Relaxed surfaces of VFe3Al2 (P-3m1)

Miller indices refer to the conventional cell with roughly a = 4.0 Å, c = 4.9 Å. A slab's termination, or an adsorbate's site, needn't be the most stable one. Unless it was free, the lattice is the bulk crystal's, which may come from another functional.

A (10-12) slab with C added as an adsorbate (16 Al, 1 C, 24 Fe and 8 V atoms, net moment 19.3 μB), relaxed in RPBE with the first 24 atoms held:
49
Lattice="8.127 0 0 0.0008 8.634 0 0 0 20.7173" pbc="T T F"
Al 0.001 0.023 5.842
Al 4.064 0.023 5.842
Al 0.001 5.762 5.894
Al 4.065 5.762 5.894
Fe 2.032 1.431 6.114
Fe 6.096 1.431 6.114
V 0.001 2.886 6.118
V 4.064 2.886 6.118
Fe 2.033 4.327 6.063
Fe 6.096 4.327 6.063
Fe 2.033 7.222 6.072
Fe 6.097 7.222 6.072
Fe 0.001 1.438 8.02
Fe 4.064 1.438 8.02
Fe 0.001 4.338 8.009
Fe 4.065 4.338 8.009
V 2.033 5.793 8.044
V 6.096 5.793 8.044
Fe 0.001 7.207 8.048
Fe 4.065 7.207 8.048
Al 2.033 2.895 8.153
Al 6.096 2.895 8.153
Al 2.033 8.632 8.162
Al 6.097 8.632 8.162
Al 0.001 5.772 9.996
Al 0.001 2.888 10.136
Al 4.064 2.876 10.076
Al 4.065 5.736 10.078
Fe 2.042 7.19 10.149
V 0.002 8.59 10.142
Fe 2.023 1.421 10.222
Fe 6.106 1.421 10.222
Fe 2.024 4.323 10.176
Fe 6.105 4.323 10.176
Fe 6.088 7.19 10.15
V 4.065 8.606 10.168
V 2.038 2.893 12.107
V 6.091 2.893 12.107
Fe 0.002 4.588 12.083
Fe 0.001 7.159 12.132
Fe 4.065 7.199 12.11
Fe 0.001 1.199 12.156
Fe 4.064 1.475 12.183
Fe 4.065 4.267 12.159
Al 2.077 8.614 12.329
Al 6.054 8.615 12.329
Al 2.102 5.743 12.352
Al 6.028 5.743 12.352
C 0.001 2.929 12.706

A (10-12) slab with O added as an adsorbate (16 Al, 24 Fe, 1 O and 8 V atoms, net moment 22 μB), relaxed in RPBE with the first 24 atoms held:
49
Lattice="8.127 0 0 0.0008 8.634 0 0 0 20.7173" pbc="T T F"
Al 0.001 0.023 5.842
Al 4.064 0.023 5.842
Al 0.001 5.762 5.894
Al 4.065 5.762 5.894
Fe 2.032 1.431 6.114
Fe 6.096 1.431 6.114
V 0.001 2.886 6.118
V 4.064 2.886 6.118
Fe 2.033 4.327 6.063
Fe 6.096 4.327 6.063
Fe 2.033 7.222 6.072
Fe 6.097 7.222 6.072
Fe 0.001 1.438 8.02
Fe 4.064 1.438 8.02
Fe 0.001 4.338 8.009
Fe 4.065 4.338 8.009
V 2.033 5.793 8.044
V 6.096 5.793 8.044
Fe 0.001 7.207 8.048
Fe 4.065 7.207 8.048
Al 2.033 2.895 8.153
Al 6.096 2.895 8.153
Al 2.033 8.632 8.162
Al 6.097 8.632 8.162
Al 0.006 5.765 10.039
Al 0.009 2.875 10.051
Al 4.058 2.881 10.098
Al 4.057 5.73 10.113
Fe 2.04 7.194 10.126
V 0.005 8.603 10.146
Fe 2.04 1.432 10.206
Fe 6.086 1.429 10.202
Fe 2.023 4.306 10.175
Fe 6.094 4.325 10.178
Fe 6.091 7.195 10.182
V 4.063 8.623 10.182
Fe 0.014 1.39 12.102
V 6.27 2.892 12.06
Fe 0.02 4.375 12.079
Fe 4.098 7.206 12.148
Fe 8.096 7.174 12.124
V 1.88 2.871 12.161
Al 2.053 5.781 12.237
Al 6.096 0.033 12.329
Fe 4.059 1.5 12.282
Fe 4.096 4.219 12.278
Al 2.029 8.594 12.251
Al 6.092 5.713 12.356
O 3.273 2.898 13.379

A (10-12) slab (16 Al, 24 Fe and 8 V atoms, net moment 22.1 μB), relaxed in RPBE with the first 24 atoms held:
48
Lattice="8.127 0 0 0.0008 8.634 0 0 0 20.7173" pbc="T T F"
Al 0.001 0.023 5.842
Al 4.064 0.023 5.842
Al 0.001 5.762 5.894
Al 4.065 5.762 5.894
Fe 2.032 1.431 6.114
Fe 6.096 1.431 6.114
V 0.001 2.886 6.118
V 4.064 2.886 6.118
Fe 2.033 4.327 6.063
Fe 6.096 4.327 6.063
Fe 2.033 7.222 6.072
Fe 6.097 7.222 6.072
Fe 0.001 1.438 8.02
Fe 4.064 1.438 8.02
Fe 0.001 4.338 8.009
Fe 4.065 4.338 8.009
V 2.033 5.793 8.044
V 6.096 5.793 8.044
Fe 0.001 7.207 8.048
Fe 4.065 7.207 8.048
Al 2.033 2.895 8.153
Al 6.096 2.895 8.153
Al 2.033 8.632 8.162
Al 6.097 8.632 8.162
Al 0.001 2.873 10.066
Al 4.065 2.873 10.066
Al 0.003 5.768 10.054
Al 4.063 5.768 10.053
Fe 2.033 1.429 10.207
Fe 6.096 1.429 10.208
Fe 2.033 4.327 10.196
Fe 6.096 4.33 10.199
Fe 2.033 7.194 10.166
Fe 6.096 7.193 10.173
V 0.002 8.609 10.173
V 4.065 8.609 10.173
V 2.033 2.882 12.098
V 6.096 2.882 12.101
Fe 0.001 4.339 12.105
Fe 4.064 4.342 12.104
Fe 4.067 7.178 12.141
Fe 8.125 7.18 12.141
Fe 0.001 1.438 12.155
Fe 4.063 1.438 12.155
Al 2.032 0.004 12.321
Al 6.095 0.007 12.328
Al 2.032 5.748 12.371
Al 6.097 5.745 12.384
